Relaxed structures from a DFT study of interstitial Si in HfZrO4 (P21)

They can include metastable forms and reference structures, such as a clean host or a free molecule. Learned potentials proposed many of the starting structures, and made any amorphous part.

A periodic cell (Hf16O64SiZr16), relaxed in r2SCAN:
97
Lattice="-0.0046 0 10.5321 10.0993 0 5.2652 -0.0023 10.1551 5.266" pbc="T T T"
O 2.181 0.71 1.89
Zr 1.202 2.522 2.462
O 2.883 3.26 3.35
O 0.19 1.285 3.866
O 5.248 1.268 3.877
O 0.193 6.325 3.876
O 0.163 3.793 4.076
O 2.841 0.772 4.505
O 7.957 0.674 4.553
O 2.843 5.818 4.561
Hf 3.865 2.526 5.082
Hf 1.156 0.125 5.412
Hf 1.166 5.044 5.415
Hf 6.288 0.052 5.454
O 7.209 3.218 5.949
O 2.272 8.423 5.917
O 2.177 3.226 5.956
O 4.827 6.361 6.45
O 9.923 1.244 6.463
O 4.849 1.273 6.469
O 4.819 3.81 6.677
O 2.168 0.719 7.156
O 7.234 0.716 7.193
O 2.17 5.731 7.17
O 7.089 5.686 7.228
Zr 1.209 7.566 7.611
Zr 6.207 2.547 7.732
Zr 6.291 7.618 7.656
Zr 1.184 2.549 7.764
Zr 3.887 5.105 8.043
Zr 3.886 10.139 8.017
Zr 8.845 5.049 8.132
O 3.176 8.295 8.524
O 7.895 3.208 8.639
O 2.865 3.327 8.63
O 8.022 8.235 8.551
O 0.188 1.231 9.107
O 5.226 1.266 9.116
O 0.023 6.196 9.054
O 5.284 6.345 9.138
O 5.216 3.818 9.335
O 5.475 8.943 9.255
O 0.156 3.737 9.359
O 0.177 8.949 9.367
O 7.911 0.737 9.822
O 2.84 0.763 9.775
O 7.891 5.794 9.861
O 2.805 5.99 9.913
Si 1.649 7.333 9.997
Hf 4.281 7.708 10.327
Hf 3.855 2.538 10.356
Hf 8.906 2.523 10.363
Hf 8.957 7.613 10.355
Hf 6.231 5.038 10.717
Hf 0.999 5.012 10.809
O 2.44 8.459 11.029
O 2.185 3.265 11.237
O 7.256 8.325 11.218
O 7.253 3.278 11.258
O 4.871 1.274 11.701
O 9.88 1.265 11.739
O 4.875 6.347 11.736
O 9.884 6.293 11.688
O 4.85 3.798 11.933
O 9.924 3.769 11.942
O 4.959 8.915 11.913
O 9.897 8.884 11.886
O 7.212 0.677 12.452
O 2.084 5.675 12.498
O 7.175 5.766 12.461
Zr 1.153 7.497 12.944
Zr 6.207 2.511 13.002
Zr 6.288 7.612 13.028
Zr 8.85 4.995 13.291
Zr 3.858 5.077 13.333
Zr 3.859 10.15 13.308
Zr 8.943 10.136 13.327
O 2.895 8.286 13.766
O 7.912 3.175 13.885
O 7.978 8.303 13.877
O 5.218 6.345 14.382
O 5.217 3.806 14.587
O 0.215 8.865 14.575
O 5.256 8.888 14.558
O 7.819 5.79 15.091
Hf 8.904 2.481 15.633
Hf 8.973 7.531 15.632
Hf 3.885 7.62 15.583
Hf 1.165 10.145 15.934
Hf 6.238 10.15 15.948
Hf 6.192 5.054 15.963
O 7.313 8.348 16.484
O 9.612 6.208 17.136
O 4.935 8.895 17.128
O 9.867 3.737 17.237
O 10.025 8.866 17.173
Zr 8.943 10.106 18.564

A periodic cell (Hf16O64SiZr16, charge -2), relaxed in r2SCAN:
97
Lattice="-0.0046 0 10.5321 10.0993 0 5.2652 -0.0023 10.1551 5.266" pbc="T T T"
O 2.115 0.605 1.998
Zr 1.17 2.505 2.463
Zr 3.901 0.061 2.777
O 2.908 3.233 3.277
O 0.198 1.255 3.885
O 5.256 1.318 3.861
O 0.153 6.387 3.932
O 0.221 3.841 4.056
O 7.925 0.757 4.548
O 2.89 0.757 4.582
O 2.843 5.841 4.592
Hf 3.901 2.58 5.072
Hf 1.201 0.015 5.442
Hf 6.262 0.06 5.445
Hf 1.185 5.097 5.45
O 2.183 3.262 5.91
O 7.247 3.255 5.916
O 2.204 8.311 5.979
O 4.872 1.328 6.449
O 9.829 1.228 6.499
O 4.878 6.378 6.456
O 4.863 3.846 6.61
O 2.14 0.711 7.196
O 7.217 0.682 7.209
O 7.19 5.758 7.187
O 2.178 5.714 7.255
Zr 1.178 2.551 7.703
Zr 6.278 2.554 7.682
Zr 6.25 7.636 7.71
Zr 1.253 7.591 7.791
Zr 3.856 0.017 8.047
Zr 8.912 5.116 8.098
Zr 3.941 5.002 8.151
O 2.984 3.063 8.465
O 8.042 3.2 8.562
O 7.974 8.325 8.595
O 2.945 8.421 8.599
O 5.229 1.249 9.113
O 0.197 1.27 9.132
O 0.14 6.339 9.146
O 5.244 6.445 9.094
O 5.505 3.735 9.165
O 0.218 3.802 9.287
O 5.315 8.977 9.302
O 0.247 8.872 9.355
O 2.873 0.602 9.833
O 7.914 0.729 9.836
O 7.878 5.853 9.812
O 2.66 6.21 9.849
Hf 3.826 2.465 10.284
Hf 8.944 2.556 10.342
Hf 8.936 7.626 10.389
Hf 3.951 7.813 10.356
Hf 1.172 0.015 10.75
Hf 6.223 0.01 10.688
Hf 6.17 5.077 10.663
Hf 1.044 5.006 10.752
Si 3.528 4.968 10.766
O 1.932 2.786 11.141
O 7.291 3.275 11.217
O 7.288 8.424 11.238
O 2.269 8.457 11.286
O 4.852 1.261 11.719
O 9.909 1.285 11.736
O 5.025 6.593 11.737
O 9.925 6.357 11.761
O 4.929 3.732 11.905
O 9.917 3.822 11.909
O 4.909 8.998 11.924
O 9.967 8.863 11.974
O 7.212 0.69 12.453
O 7.219 5.783 12.451
O 1.909 5.793 12.619
Zr 6.27 2.553 12.983
Zr 1.177 7.63 13.029
Zr 6.244 7.665 13.024
Zr 8.934 0.005 13.327
Zr 3.826 5.097 13.302
Zr 8.901 5.1 13.31
Zr 8.937 10.141 13.339
O 7.977 3.241 13.862
O 2.929 8.291 13.856
O 8.005 8.309 13.866
O 5.248 6.366 14.402
O 5.262 3.831 14.556
O 0.194 8.913 14.631
O 5.265 8.896 14.587
O 7.895 5.814 15.097
Hf 8.951 2.534 15.615
Hf 3.886 7.62 15.631
Hf 8.942 7.619 15.627
Hf 6.2 5.103 15.942
O 7.255 8.358 16.469
O 9.812 6.374 17.044
O 9.85 3.807 17.18
O 4.877 8.902 17.189
O 9.927 8.902 17.192

A periodic cell (Hf16O64SiZr16, charge -4), relaxed in r2SCAN:
97
Lattice="-0.0046 0 10.5321 10.0993 0 5.2652 -0.0023 10.1551 5.266" pbc="T T T"
O 2.085 0.695 1.938
Zr 1.178 2.582 2.424
Zr 3.895 0.004 2.74
O 2.896 3.259 3.304
O 5.242 1.265 3.802
O 0.202 1.308 3.853
O 0.176 6.369 3.867
O 0.195 3.875 3.982
O 2.816 0.738 4.535
O 7.873 0.952 4.677
Hf 3.904 2.504 5.068
Hf 1.146 0.002 5.425
Hf 1.184 5.096 5.398
O 2.205 3.288 5.897
O 7.163 3.251 5.925
O 2.245 8.419 5.978
O 4.889 1.248 6.369
O 9.873 1.365 6.445
O 4.804 3.803 6.617
O 4.707 6.339 6.561
O 2.191 0.762 7.134
O 2.125 5.777 7.145
O 7.206 0.753 7.179
O 6.996 5.477 7.333
Zr 1.17 2.551 7.687
Zr 6.234 2.583 7.692
Zr 1.157 7.646 7.696
Zr 6.38 7.518 7.808
Zr 3.909 0.03 8.024
Zr 8.901 5.191 7.978
Zr 8.898 0.123 8.079
Zr 3.84 5.108 8.058
O 7.975 3.293 8.549
O 2.845 3.286 8.573
O 2.843 8.304 8.591
O 5.096 1.384 8.974
O 0.299 6.245 9.029
O 0.193 1.312 9.138
O 0.206 3.812 9.24
O 5.182 6.386 9.19
O 7.547 8.854 9.167
O 5.225 3.848 9.289
O 0.146 8.844 9.298
O 5.078 8.925 9.401
O 2.799 0.744 9.799
O 7.894 0.924 9.806
O 2.855 5.822 9.828
O 7.804 5.998 9.758
Hf 3.878 2.494 10.311
Hf 8.913 2.616 10.318
Hf 3.828 7.651 10.376
Hf 8.904 7.68 10.366
Hf 1.173 5.069 10.627
Hf 1.132 0.062 10.695
Hf 6.144 5.128 10.662
Hf 6.308 10.032 10.664
O 2.162 3.242 11.186
O 7.245 3.386 11.154
O 2.17 8.377 11.246
O 7.322 8.309 11.489
O 9.898 1.325 11.676
O 9.89 6.372 11.654
O 4.649 1.361 11.809
O 9.941 3.838 11.843
O 4.813 3.865 11.848
O 4.782 6.388 11.765
O 4.889 8.89 11.959
O 9.883 8.942 11.973
O 7.124 0.838 12.325
O 0.022 9.071 12.286
O 7.036 5.638 12.448
O 2.155 5.751 12.441
Zr 6.141 2.567 12.891
Zr 6.269 7.548 13.065
Zr 1.268 7.588 13.085
Zr 8.847 5.051 13.206
Zr 3.867 5.092 13.327
Zr 8.694 0.25 13.448
O 7.98 3.062 13.717
O 2.906 8.341 13.893
O 7.612 8.784 14.127
O 5.193 6.324 14.442
O 5.239 3.82 14.561
O 5.183 8.938 14.638
O 0.147 8.888 14.705
O 2.811 5.891 15.05
O 8.026 5.298 15.135
Hf 8.764 7.282 15.077
Hf 8.881 2.698 15.597
Hf 3.94 7.673 15.689
Hf 6.179 5.123 16.007
Hf 6.741 9.618 15.961
O 6.843 7.399 16.172
O 9.991 6.371 16.871
O 9.896 3.877 17.148
Si 8.589 8.296 17.234
O 5.047 8.886 17.246

A periodic cell (Hf16O64SiZr16, charge +1, atomic moments summing to 0.8 μB), relaxed in r2SCAN:
97
Lattice="-0.0046 0 10.5321 10.0993 0 5.2652 -0.0023 10.1551 5.266" pbc="T T T"
O 2.109 0.638 1.921
Zr 1.172 2.479 2.527
Zr 3.852 0.013 2.785
O 2.874 3.261 3.353
O 0.128 1.231 3.865
O 5.195 1.272 3.86
O 0.191 6.33 3.874
O 0.191 3.786 4.071
O 7.856 0.672 4.535
O 2.803 0.776 4.528
O 2.834 5.812 4.621
Hf 3.848 2.539 5.087
Hf 1.142 5.008 5.454
O 2.204 8.401 5.949
O 2.153 3.269 5.963
O 7.228 3.28 5.958
O 4.936 6.377 6.429
O 4.829 1.264 6.451
O 9.893 1.253 6.461
O 4.896 3.795 6.632
O 7.196 0.706 7.147
O 2.149 0.75 7.156
O 7.167 5.747 7.207
O 2.38 5.927 7.285
Zr 6.242 2.503 7.712
Zr 1.022 2.581 7.679
Zr 6.275 7.675 7.703
Zr 1.179 7.805 7.68
Zr 3.825 0.017 8.036
Zr 4.247 5.136 8.024
Zr 8.899 5.081 8.094
Si 1.637 5.007 8.512
O 7.92 3.223 8.591
O 2.825 3.526 8.577
O 7.976 8.268 8.597
O 2.886 8.358 8.636
O 0.121 1.236 9.101
O 5.18 1.29 9.11
O 0.384 6.284 9.073
O 5.355 6.405 9.183
O 5.28 3.823 9.305
O 0.191 8.865 9.307
O 5.23 8.896 9.303
O 0.001 3.711 9.473
O 2.881 5.782 9.743
O 7.836 0.695 9.788
O 2.79 0.856 9.775
O 7.945 5.763 9.876
Hf 8.849 2.499 10.32
Hf 3.86 2.58 10.351
Hf 3.869 7.627 10.367
Hf 8.94 7.592 10.369
Hf 1.146 0.043 10.643
Hf 6.165 0.014 10.682
Hf 6.178 10.13 10.681
Hf 1.168 10.151 10.713
Hf 6.255 5.072 10.753
Hf 1.117 4.967 10.932
O 7.134 3.198 11.189
O 7.235 8.33 11.212
O 2.206 8.369 11.244
O 2.19 3.229 11.289
O 9.858 1.233 11.711
O 4.782 1.282 11.702
O 4.848 6.348 11.734
O 9.661 3.704 11.791
O 9.998 6.359 11.757
O 4.821 3.823 11.922
O 4.852 8.884 11.92
O 9.872 8.909 11.883
O 7.143 0.659 12.446
O 2.194 5.84 12.474
O 7.23 5.769 12.457
Zr 6.186 2.53 12.983
Zr 1.158 7.632 13.018
Zr 6.23 7.616 12.977
Zr 8.963 4.99 13.308
Zr 8.874 10.142 13.316
Zr 3.869 5.085 13.355
O 7.862 3.209 13.862
O 7.952 8.293 13.857
O 2.87 8.352 13.892
O 5.238 6.348 14.389
O 5.223 3.814 14.592
O 0.189 8.874 14.585
O 5.233 8.891 14.577
O 7.971 5.819 15.084
Hf 3.865 7.618 15.612
Hf 8.917 7.613 15.626
Hf 8.83 2.441 15.655
Hf 6.281 5.074 15.908
O 7.268 8.36 16.476
O 9.849 6.346 17.036
O 4.852 8.89 17.178
O 9.913 8.872 17.181
O 9.89 3.756 17.3
Zr 8.883 10.139 18.566

A periodic cell (Hf16O64SiZr16, charge +3, atomic moments summing to 0.8 μB), relaxed in r2SCAN:
97
Lattice="-0.0046 0 10.5321 10.0993 0 5.2652 -0.0023 10.1551 5.266" pbc="T T T"
O 2.144 0.675 1.894
Zr 1.171 2.589 2.5
O 2.895 3.239 3.361
O 0.173 1.29 3.876
O 0.177 6.359 3.862
O 5.292 1.319 3.985
O 0.206 3.834 4.053
O 2.831 5.804 4.528
O 7.925 0.731 4.582
O 2.741 0.884 4.715
Hf 3.882 2.628 5.163
Hf 1.144 5.108 5.437
Hf 1.095 0.018 5.504
Hf 6.254 0.018 5.494
O 2.361 8.681 5.93
O 7.233 3.3 5.985
O 2.202 3.373 6.029
O 4.871 6.373 6.445
O 4.821 1.279 6.502
O 9.82 1.323 6.511
O 4.867 3.834 6.677
O 2.197 5.949 7.129
O 7.176 0.71 7.23
O 7.208 5.837 7.189
O 2.097 0.713 7.304
Zr 1.148 2.582 7.729
Zr 6.202 7.628 7.73
Zr 6.218 2.557 7.759
Zr 1.152 7.649 7.785
Zr 3.849 5.12 8.032
Zr 8.912 5.102 8.045
Zr 8.906 0.03 8.093
O 2.868 3.25 8.624
O 7.933 3.271 8.615
O 7.899 8.318 8.595
Zr 3.861 10.124 8.551
O 2.874 8.298 8.698
O 0.138 1.305 9.141
O 5.162 1.291 9.145
O 5.209 6.348 9.106
O 0.192 6.386 9.128
O 0.169 3.837 9.318
O 5.255 3.848 9.305
O 5.292 8.827 9.401
O 0.178 8.915 9.352
O 7.905 0.778 9.832
O 2.854 5.759 9.831
O 7.901 5.81 9.83
O 2.859 0.623 9.998
Hf 3.888 2.683 10.325
Hf 8.875 7.584 10.344
Hf 8.925 2.589 10.352
Hf 3.856 7.532 10.428
Hf 6.279 0.003 10.632
Hf 0.842 0.051 10.638
Hf 1.155 5.076 10.706
Hf 6.245 5.067 10.697
O 2.179 3.264 11.246
O 7.221 3.253 11.243
O 2.2 8.401 11.257
O 7.27 8.371 11.263
O 4.625 1.177 11.67
O 4.873 6.308 11.736
O 9.911 6.398 11.746
O 9.842 1.302 11.762
O 4.856 3.763 11.914
O 9.891 3.85 11.914
O 4.866 8.872 11.942
O 9.936 8.916 11.92
O 2.162 5.805 12.427
O 7.219 5.791 12.441
O 7.076 0.697 12.457
Zr 6.234 2.563 13.041
Zr 1.166 7.623 12.983
Zr 6.259 7.622 12.994
Zr 8.827 0.015 13.307
Zr 3.85 5.052 13.302
Zr 8.916 5.12 13.325
Zr 3.863 10.133 13.264
O 7.906 3.268 13.88
O 2.878 8.297 13.859
O 7.937 8.352 13.898
O 5.229 6.337 14.366
O 5.234 3.843 14.596
O 0.116 8.889 14.579
O 5.236 8.888 14.563
O 7.9 5.836 15.093
Hf 3.903 7.498 15.51
Hf 8.886 2.6 15.634
Hf 8.906 7.628 15.645
Hf 6.24 5.085 15.969
O 7.201 8.391 16.494
Si 3.374 10.095 16.723
O 9.9 6.363 16.99
O 4.708 8.961 17.055
O 9.91 3.832 17.196
O 9.871 8.899 17.209

A periodic cell (Hf16O64SiZr16, charge +3, atomic moments summing to 0.6 μB), relaxed in r2SCAN:
97
Lattice="-0.0046 0 10.5321 10.0993 0 5.2652 -0.0023 10.1551 5.266" pbc="T T T"
O 2.207 0.851 1.862
Zr 1.182 2.579 2.501
Zr 3.868 0.053 2.759
O 2.882 3.236 3.427
O 5.225 1.282 3.843
O 0.219 1.302 3.857
O 0.227 6.345 3.871
O 0.199 3.827 4.081
O 2.872 0.685 4.563
O 7.909 0.721 4.552
O 2.818 5.871 4.684
Hf 3.864 2.466 5.159
Hf 1.17 0.002 5.432
Hf 1.116 5.068 5.502
O 2.191 3.288 5.98
O 7.275 3.277 5.974
O 2.214 8.418 6.005
O 4.884 1.216 6.459
O 9.928 1.304 6.469
O 4.855 6.352 6.501
O 4.877 3.785 6.67
O 2.17 0.709 7.164
O 7.243 0.671 7.164
O 7.208 5.781 7.232
O 2.137 5.783 7.26
Zr 1.176 2.527 7.713
Zr 6.288 2.512 7.707
Zr 1.169 7.635 7.726
Zr 6.23 7.628 7.754
Zr 3.883 5.022 8.038
Zr 8.952 0.037 8.054
Zr 8.926 5.082 8.099
O 2.919 3.208 8.547
O 8.003 3.227 8.595
O 7.957 8.325 8.609
O 2.873 8.359 8.612
O 5.244 1.22 9.08
O 0.18 1.266 9.123
O 0.107 6.368 9.108
O 5.409 3.723 9.241
O 5.161 6.353 9.151
O 0.117 3.794 9.287
O 0.189 8.9 9.319
O 5.267 8.918 9.296
O 2.846 0.734 9.782
O 7.92 0.743 9.821
O 7.91 5.83 9.834
O 2.693 5.865 9.925
Hf 3.952 2.465 10.215
Hf 8.944 7.647 10.348
Hf 3.874 7.766 10.316
Hf 8.914 2.54 10.365
Hf 0.834 5.106 10.611
Hf 6.26 5.059 10.622
Hf 1.173 0.025 10.695
Hf 6.248 0.005 10.69
Hf 6.254 10.132 10.693
O 2.313 3.539 11.107
O 7.201 3.299 11.23
Si 3.424 4.942 11.166
O 7.242 8.311 11.232
O 2.196 8.356 11.27
O 4.595 6.213 11.641
O 4.886 1.304 11.692
O 9.912 1.278 11.72
O 9.858 6.357 11.746
O 9.881 3.811 11.933
O 4.875 8.82 11.91
O 9.913 8.908 11.909
O 4.672 3.877 11.966
O 7.213 0.741 12.448
O 2.312 5.573 12.382
O 7.069 5.771 12.451
Zr 6.211 2.536 13.002
Zr 6.268 7.647 13.031
Zr 1.174 7.672 13.031
Zr 8.915 0.013 13.304
Zr 8.822 5.08 13.288
Zr 3.859 10.114 13.301
Zr 3.893 5.079 13.758
O 7.891 3.241 13.866
O 2.915 8.263 13.89
O 7.927 8.339 13.882
O 5.291 6.378 14.497
O 0.229 8.895 14.568
O 5.248 8.893 14.597
O 5.248 3.797 14.669
O 7.931 5.8 15.123
Hf 8.888 2.49 15.606
Hf 8.904 7.666 15.633
Hf 3.905 7.688 15.704
Hf 6.271 5.084 16.04
O 7.238 8.361 16.513
O 9.889 6.396 17.052
O 9.925 3.826 17.176
O 4.872 8.91 17.204
O 9.919 8.901 17.19

A periodic cell (Hf16O64SiZr16, charge +3, net moment 1 μB), relaxed in HSE06:
97
Lattice="-0.0046 0 10.5321 10.0993 0 5.2652 -0.0023 10.1551 5.266" pbc="T T T"
O 2.448 1.117 1.885
Zr 0.976 2.557 2.563
O 2.857 3.261 3.203
O 0.127 1.253 3.877
O 0.175 6.336 3.898
O 0.172 3.811 4.07
O 2.784 0.66 4.542
O 2.872 5.825 4.607
Hf 3.844 2.475 5.075
Hf 1.197 5.077 5.483
O 2.14 3.26 5.869
O 7.344 3.38 6.015
O 5.077 1.249 6.068
O 2.383 8.619 6.207
O 9.996 1.282 6.497
O 4.894 6.389 6.559
O 4.877 3.8 6.73
O 7.348 0.709 7.118
O 2.204 0.847 7.113
O 2.211 5.864 7.159
O 7.277 5.916 7.213
Zr 6.298 2.502 7.613
Zr 1.084 2.545 7.671
Zr 1.148 7.641 7.801
Zr 6.249 7.684 7.789
Zr 8.895 5.088 8.078
Zr 3.902 5.188 8.067
Zr 3.518 9.754 8.089
O 2.738 3.432 8.432
O 7.943 3.263 8.595
O 5.066 1.194 8.688
O 2.913 7.961 8.777
O 7.868 8.456 8.772
O 0.095 1.257 9.105
O 0.247 6.332 9.222
O 5.32 6.388 9.214
O 5.274 3.79 9.294
O 0.254 3.788 9.367
O 0.164 8.853 9.426
O 5.164 8.973 9.368
O 2.727 0.67 9.627
O 7.8 0.803 9.779
Hf 3.807 2.419 9.755
O 2.979 5.707 9.925
O 7.928 5.772 9.86
Hf 8.867 2.551 10.363
Hf 8.98 7.574 10.411
Hf 3.948 7.545 10.49
Hf 6.189 0.01 10.693
Hf 6.253 5.046 10.72
Hf 1.251 5.087 10.704
Hf 6.395 9.973 10.722
Hf 1.154 10.143 10.743
O 4.767 1.487 11.339
O 2.563 3.171 11.271
O 7.211 3.268 11.294
O 7.312 8.249 11.343
O 2.355 8.498 11.445
O 9.84 1.253 11.735
O 4.905 6.265 11.848
O 9.932 6.364 11.813
O 9.884 3.826 11.947
O 9.898 8.896 11.925
O 4.99 8.801 12.006
O 4.831 3.712 12.222
O 7.152 0.738 12.444
Si 3.689 2.376 12.456
O 7.247 5.748 12.498
O 2.217 5.813 12.471
Zr 1.166 7.566 13.045
Zr 6.425 2.536 13.086
Zr 6.31 7.552 13.102
Zr 3.709 9.907 13.178
Zr 8.965 5.133 13.396
Zr 3.91 5.195 13.436
Zr 8.917 10.102 13.377
O 4.623 1.57 13.709
O 8.005 3.353 13.934
O 2.856 8.23 13.999
O 7.95 8.338 13.953
O 5.267 6.369 14.5
O 0.214 8.884 14.636
O 5.21 8.886 14.645
O 5.234 3.798 14.714
O 7.714 0.947 14.952
O 7.907 5.856 15.114
Hf 8.957 2.564 15.632
Hf 3.913 7.646 15.728
Hf 8.916 7.59 15.728
Hf 6.225 5.083 16.025
Hf 1.161 10.149 15.972
O 7.285 8.451 16.59
O 9.965 6.335 17.051
O 10.009 3.823 17.198
O 4.916 8.941 17.255
O 9.946 8.863 17.293
Zr 8.883 10.151 18.59

A periodic cell (Hf16O64SiZr16, charge +1, net moment 1 μB), relaxed in HSE06:
97
Lattice="-0.0046 0 10.5321 10.0993 0 5.2652 -0.0023 10.1551 5.266" pbc="T T T"
O 2.005 0.43 1.987
Zr 1.009 2.395 2.573
Zr 3.857 0.075 2.835
O 2.724 3.672 3.353
O 0.198 6.319 3.835
O 0.104 1.205 3.952
O 5.415 1.212 3.967
O 0.121 3.788 4.12
O 7.984 0.718 4.574
O 2.838 0.803 4.565
O 2.88 5.923 4.616
Hf 3.936 2.526 5.094
Hf 1.199 5.065 5.429
O 2.22 3.274 5.947
O 2.161 8.311 5.932
O 7.288 3.291 5.969
O 4.862 1.268 6.451
O 9.857 1.258 6.502
O 4.874 6.379 6.504
O 4.899 3.82 6.676
O 2.158 0.716 7.179
O 7.224 0.695 7.18
O 2.177 5.795 7.2
O 7.247 5.809 7.205
Zr 1.155 2.533 7.694
Zr 6.279 2.541 7.679
Zr 1.204 7.654 7.715
Zr 6.23 7.649 7.755
Zr 3.884 5.117 8.041
Zr 8.94 5.053 8.056
O 7.939 3.244 8.602
O 2.858 3.271 8.57
O 2.881 8.309 8.631
O 7.934 8.343 8.619
O 5.233 1.246 9.001
O 0.211 1.281 9.131
O 0.218 6.353 9.142
O 5.249 6.351 9.133
O 0.251 3.809 9.335
O 5.283 3.814 9.298
O 0.187 8.869 9.318
O 5.227 8.88 9.32
O 2.873 0.651 9.761
O 7.862 0.749 9.812
O 2.893 5.762 9.835
O 7.917 5.793 9.827
Hf 3.933 2.437 10.053
Hf 3.874 7.608 10.347
Hf 8.861 2.536 10.402
Hf 8.959 7.601 10.354
Hf 6.265 5.103 10.692
Hf 1.148 5.154 10.679
Hf 1.161 10.147 10.711
Hf 6.268 10.128 10.694
O 7.265 8.302 11.234
O 2.214 8.393 11.245
O 7.153 3.285 11.267
O 2.432 2.973 11.411
O 4.861 1.31 11.633
O 9.925 6.33 11.74
O 9.889 1.274 11.765
O 4.899 6.355 11.763
O 4.905 8.871 11.915
O 9.879 8.863 11.91
O 9.911 3.804 11.957
O 4.671 3.788 12.076
O 2.2 5.877 12.387
O 7.218 0.72 12.467
O 7.232 5.779 12.47
Si 3.497 2.705 12.751
Zr 1.18 7.634 12.991
Zr 6.275 7.64 12.985
Zr 6.267 2.502 13.081
Zr 3.857 10.09 13.245
Zr 8.94 5.093 13.339
Zr 8.903 10.122 13.331
Zr 8.926 0.005 13.35
Zr 3.874 5.395 13.429
O 2.949 8.243 13.826
O 7.958 3.257 13.886
O 7.94 8.325 13.887
O 5.315 6.442 14.467
O 5.225 3.872 14.598
O 0.212 8.872 14.562
O 5.25 8.93 14.571
O 7.951 5.801 15.103
Hf 8.964 2.541 15.622
Hf 8.925 7.623 15.641
Hf 3.906 7.702 15.685
Hf 6.251 5.106 15.991
Hf 1.166 10.132 15.975
Hf 6.233 10.139 15.96
O 7.23 8.352 16.509
O 9.92 6.367 17.006
O 10.028 3.832 17.174
O 4.859 8.934 17.223
O 9.915 8.893 17.199

A periodic cell (Hf16O64SiZr16, charge -1, net moment 1 μB), relaxed in HSE06:
97
Lattice="-0.0046 0 10.5321 10.0993 0 5.2652 -0.0023 10.1551 5.266" pbc="T T T"
O 2.286 1.061 1.939
Zr 1.174 2.795 2.405
O 2.856 3.341 3.399
O 0.424 1.263 3.8
O 0.157 6.342 3.843
O 5.29 1.287 3.901
O 0.159 3.811 4.045
O 7.92 0.708 4.558
O 2.859 5.829 4.568
O 3.077 0.76 4.798
Hf 3.906 2.574 5.141
Hf 1.185 5.049 5.437
Hf 6.211 0.029 5.454
O 2.154 8.3 5.891
O 2.178 3.246 5.984
O 7.219 3.284 5.965
O 9.917 1.372 6.448
O 4.859 6.361 6.486
O 4.874 1.318 6.558
O 4.875 3.846 6.698
O 7.203 0.759 7.143
O 2.17 5.706 7.177
O 7.207 5.816 7.185
O 2.172 0.696 7.28
Zr 1.178 2.544 7.747
Zr 6.22 2.547 7.742
Zr 1.194 7.581 7.652
Zr 6.194 7.631 7.727
Zr 3.885 0.01 8.111
Zr 3.863 5.096 8.101
Zr 8.871 5.105 8.066
Zr 3.847 10.033 8.21
Si 1.319 10.149 8.187
O 3.091 7.96 8.525
O 2.889 3.221 8.608
O 7.944 3.245 8.589
O 7.916 8.318 8.579
O 0.151 1.278 9.103
O 0.186 6.36 9.119
O 5.237 1.269 9.163
O 5.295 6.315 9.161
O 0.188 3.819 9.307
O 5.226 3.784 9.348
O 0.138 8.893 9.345
O 5.257 8.88 9.335
O 7.962 0.738 9.802
O 7.899 5.744 9.834
O 2.833 0.696 9.891
O 2.906 5.73 9.88
Hf 8.867 7.586 10.312
Hf 3.844 2.51 10.401
Hf 8.894 2.527 10.373
Hf 3.905 7.558 10.368
Hf 6.237 0.024 10.713
Hf 6.206 5.048 10.717
Hf 1.142 5.143 10.662
Hf 1.298 10.115 10.802
O 7.241 3.248 11.228
O 2.17 3.365 11.214
O 2.195 8.285 11.213
O 7.143 8.3 11.203
O 9.941 1.266 11.707
O 9.914 6.302 11.72
O 9.68 8.776 11.749
O 4.892 1.276 11.754
O 4.846 6.327 11.778
O 9.905 3.791 11.94
O 4.856 3.798 11.967
O 4.842 8.914 11.952
O 7.251 0.725 12.441
O 2.12 5.752 12.484
O 7.211 5.777 12.458
Zr 6.206 2.519 13.014
Zr 1.175 7.607 13.027
Zr 6.205 7.621 12.979
Zr 8.866 10.068 13.244
Zr 8.933 0.001 13.317
Zr 8.918 5.084 13.315
Zr 3.859 5.097 13.357
O 2.908 8.305 13.845
O 7.918 3.257 13.85
O 7.903 8.27 13.859
O 5.231 6.361 14.405
O 0.193 8.885 14.545
O 5.246 3.834 14.581
O 5.253 8.899 14.591
O 7.922 5.792 15.1
Hf 8.895 2.548 15.604
Hf 3.883 7.627 15.628
Hf 8.899 7.619 15.634
Hf 6.221 5.088 15.966
Hf 1.082 10.092 16.01
O 7.234 8.362 16.51
O 9.895 6.395 17.012
O 9.858 3.906 17.152
O 4.862 8.904 17.195
O 9.948 8.892 17.224
